Relaxed surfaces of VSCl (P21/m)

Miller indices refer to the conventional cell with roughly a = 4.9 Å, b = 3.5 Å, c = 7.1 Å, beta = 89.3°. A slab's termination, or an adsorbate's site, needn't be the most stable one. Unless it was free, the lattice is the bulk crystal's, which may come from another functional.

A (001) slab (4 Cl, 4 S and 4 V atoms, net moment 8 μB), relaxed in r2SCAN+rVV10:
12
Lattice="3.4492 0 0 0 4.9023 0 0 0 26.689" pbc="T T F"
Cl 0.862 3.622 7.26
V 2.587 3.387 8.899
S 2.587 1.122 9.061
S 0.862 3.78 10.541
V 0.862 1.517 10.699
Cl 2.587 1.279 12.333
Cl 0.862 3.749 14.356
V 2.587 3.511 15.99
S 2.587 1.248 16.148
S 0.862 3.905 17.628
V 0.862 1.641 17.79
Cl 2.587 1.406 19.429

A (102) slab (8 Cl, 8 S and 8 V atoms, net moment 16 μB), relaxed in r2SCAN+rVV10:
24
Lattice="3.4492 0 0 0 11.9855 0 0 0 26.0021" pbc="T T F"
Cl 0.862 0.41 7.322
S 2.587 9.306 7.332
V 2.587 11.248 8.511
V 0.862 8.755 8.882
Cl 2.587 7.41 9.855
S 0.862 10.622 10.095
S 2.587 1.304 10.218
Cl 0.862 4.344 10.175
V 2.587 3.232 11.399
V 0.862 0.68 11.783
S 0.862 2.614 12.969
S 2.587 5.304 13.033
Cl 0.862 8.375 13.021
Cl 2.587 11.528 12.981
V 2.587 7.238 14.219
V 0.862 4.685 14.603
Cl 2.587 3.574 15.827
S 0.862 6.614 15.784
S 2.587 9.281 15.907
Cl 0.862 0.508 16.147
V 2.587 11.148 17.12
V 0.862 8.656 17.491
Cl 2.587 7.508 18.68
S 0.862 10.597 18.671

A (10-2) slab (8 Cl, 8 S and 8 V atoms, net moment 16 μB), relaxed in r2SCAN+rVV10:
24
Lattice="3.4492 0 0 0 12.1891 0 0 0 28.5723" pbc="T T F"
Cl 2.587 6.019 7.216
V 0.862 6.469 8.826
S 2.587 7.744 9.865
Cl 2.587 1.676 10.122
S 0.862 4.697 10.184
V 2.587 5.983 11.3
V 0.862 2.44 11.595
S 2.587 3.714 12.704
Cl 0.862 6.732 12.765
Cl 2.587 9.905 12.946
S 0.862 0.696 13.038
V 2.587 1.964 14.145
V 0.862 10.64 14.427
S 2.587 11.909 15.534
Cl 0.862 2.7 15.626
Cl 2.587 5.873 15.807
S 0.862 8.89 15.868
V 2.587 10.165 16.978
V 0.862 6.621 17.272
S 2.587 7.908 18.388
Cl 0.862 10.929 18.45
S 0.862 4.861 18.707
V 2.587 6.136 19.746
Cl 0.862 6.586 21.357

A (101) slab (8 Cl, 8 S and 8 V atoms, net moment 16 μB), relaxed in r2SCAN+rVV10:
24
Lattice="3.4492 0 0 0 8.5314 0 0 0 29.7797" pbc="T T F"
S 2.587 6.842 7.32
Cl 0.862 1.238 8.257
V 0.862 5.835 8.622
V 2.587 8.318 9.045
Cl 2.587 4.252 9.118
S 0.862 7.238 10.352
S 2.587 1.219 11.338
Cl 0.862 4.106 12.392
V 0.862 0.094 12.6
V 2.587 2.622 13.124
Cl 2.587 7.146 13.33
S 0.862 1.499 14.38
S 2.587 3.991 15.4
Cl 0.862 6.875 16.45
V 0.862 2.868 16.656
V 2.587 5.395 17.18
Cl 2.587 1.384 17.388
S 0.862 4.27 18.442
S 2.587 6.783 19.428
Cl 0.862 1.238 20.662
V 0.862 5.703 20.735
V 2.587 8.186 21.158
Cl 2.587 4.252 21.523
S 0.862 7.179 22.46
